Relaxed structures from a DFT study of gaseous GeCl3(Me-amd); name: trichloro(N,N'-dimethylacetamidinato)germane

They can include metastable forms and fragments. An ion may have rearranged or come apart. Learned potentials proposed many of the starting structures.

The neutral form of GeCl3(Me-amd) (4 C, 3 Cl, 1 Ge, 9 H and 2 N atoms, singlet), relaxed in ωB97X-D3(BJ):
19
pbc="F F F"
Ge -0.347 1.676 -0.93
Cl -1.963 2.168 -2.324
Cl -0.729 3.196 0.54
Cl 1.323 2.093 -2.218
C -1.949 -0.986 -1.031
N -0.878 -0.117 -0.604
C 0.122 -0.421 0.256
C 0.254 -1.765 0.895
N 0.875 0.626 0.392
C 2.061 0.821 1.181
H -1.569 -1.877 -1.559
H -2.584 -0.423 -1.727
H -2.575 -1.312 -0.184
H 1.125 -1.818 1.559
H 0.349 -2.535 0.115
H -0.654 -1.989 1.475
H 1.898 1.642 1.898
H 2.899 1.104 0.525
H 2.344 -0.083 1.741

The cation of GeCl3(Me-amd) (4 C, 3 Cl, 1 Ge, 9 H and 2 N atoms, charge +1, doublet), relaxed in ωB97X-D3(BJ):
19
pbc="F F F"
Ge -0.615 1.867 -1.165
Cl -2.299 2.072 -2.415
Cl -0.866 3.178 0.448
Cl 1.094 2.087 -2.354
C -1.866 -0.902 -0.986
N -0.806 0.007 -0.573
C 0.159 -0.347 0.273
C 0.218 -1.708 0.886
N 1.006 0.673 0.443
C 2.184 0.629 1.245
H -1.436 -1.867 -1.291
H -2.42 -0.46 -1.82
H -2.556 -1.066 -0.142
H 0.936 -1.746 1.713
H 0.525 -2.446 0.126
H -0.771 -2.005 1.264
H 2.064 1.383 2.045
H 3.02 0.999 0.625
H 2.43 -0.35 1.678

The anion of GeCl3(Me-amd) (4 C, 3 Cl, 1 Ge, 9 H and 2 N atoms, charge -1, doublet), relaxed in ωB97X-D3(BJ):
19
pbc="F F F"
Ge -0.389 1.847 -1.024
Cl -2.272 2.245 -2.284
Cl -1.136 2.958 0.942
Cl 1.004 1.122 -2.828
C -1.773 -0.889 -1.125
N -0.888 0.06 -0.498
C 0.161 -0.277 0.283
C 0.235 -1.644 0.912
N 1.01 0.689 0.395
C 2.114 0.786 1.3
H -1.255 -1.518 -1.875
H -2.561 -0.33 -1.645
H -2.255 -1.55 -0.382
H 1.131 -1.76 1.535
H 0.257 -2.411 0.121
H -0.657 -1.824 1.531
H 1.94 1.613 2.011
H 3.039 1.016 0.743
H 2.295 -0.133 1.889

The neutral form of GeCl2(Me-amd) (4 C, 2 Cl, 1 Ge, 9 H and 2 N atoms, doublet), relaxed in ωB97X-D3(BJ):
18
pbc="F F F"
Ge 0.014 0.238 -2.154
Cl -0.762 -1.731 -2.66
Cl -1.242 1.618 -3.384
C 2.257 -1.277 -0.078
N 1.15 -0.432 -0.441
C 0.196 0.036 0.314
C 0.072 -0.064 1.803
N -0.74 0.639 -0.44
C -1.932 1.301 0.034
H 2.081 -2.31 -0.422
H 3.178 -0.912 -0.558
H 2.428 -1.299 1.01
H -0.783 -0.711 2.053
H 0.976 -0.478 2.265
H -0.127 0.93 2.229
H -2.615 0.602 0.545
H -2.457 1.719 -0.835
H -1.697 2.133 0.72

The cation of GeCl2(Me-amd) (4 C, 2 Cl, 1 Ge, 9 H and 2 N atoms, charge +1, singlet), relaxed in ωB97X-D3(BJ):
18
pbc="F F F"
Ge -0.671 -0.55 1.77
Cl -2.667 -0.996 2.134
Cl 0.542 -0.74 3.445
C 0.423 -2.388 -0.542
N 0.045 -1.158 0.141
C 0.13 0.099 -0.309
C 0.622 0.512 -1.648
N -0.332 0.916 0.643
C -0.429 2.369 0.615
H 1.511 -2.43 -0.702
H -0.1 -2.476 -1.505
H 0.133 -3.239 0.085
H -0.234 0.53 -2.344
H 1.362 -0.203 -2.032
H 1.059 1.518 -1.613
H -0.955 2.706 -0.289
H 0.568 2.833 0.662
H -1.006 2.697 1.488

The anion of GeCl2(Me-amd) (4 C, 2 Cl, 1 Ge, 9 H and 2 N atoms, charge -1, singlet), relaxed in ωB97X-D3(BJ):
18
pbc="F F F"
Ge 2.398 -1.592 0.271
Cl 3.441 0.264 1.185
Cl 2.787 -1.072 -1.949
C -0.279 -2.041 1.017
N 0.551 -1.016 0.404
C -0.128 0.098 -0.008
C 0.661 1.218 -0.646
N -1.411 0.158 0.158
C -2.103 1.346 -0.291
H -0.801 -1.657 1.91
H -1.06 -2.401 0.324
H 0.357 -2.893 1.312
H 0.352 1.335 -1.697
H 0.443 2.164 -0.126
H 1.739 1.049 -0.621
H -1.973 1.55 -1.373
H -1.789 2.265 0.245
H -3.185 1.223 -0.113
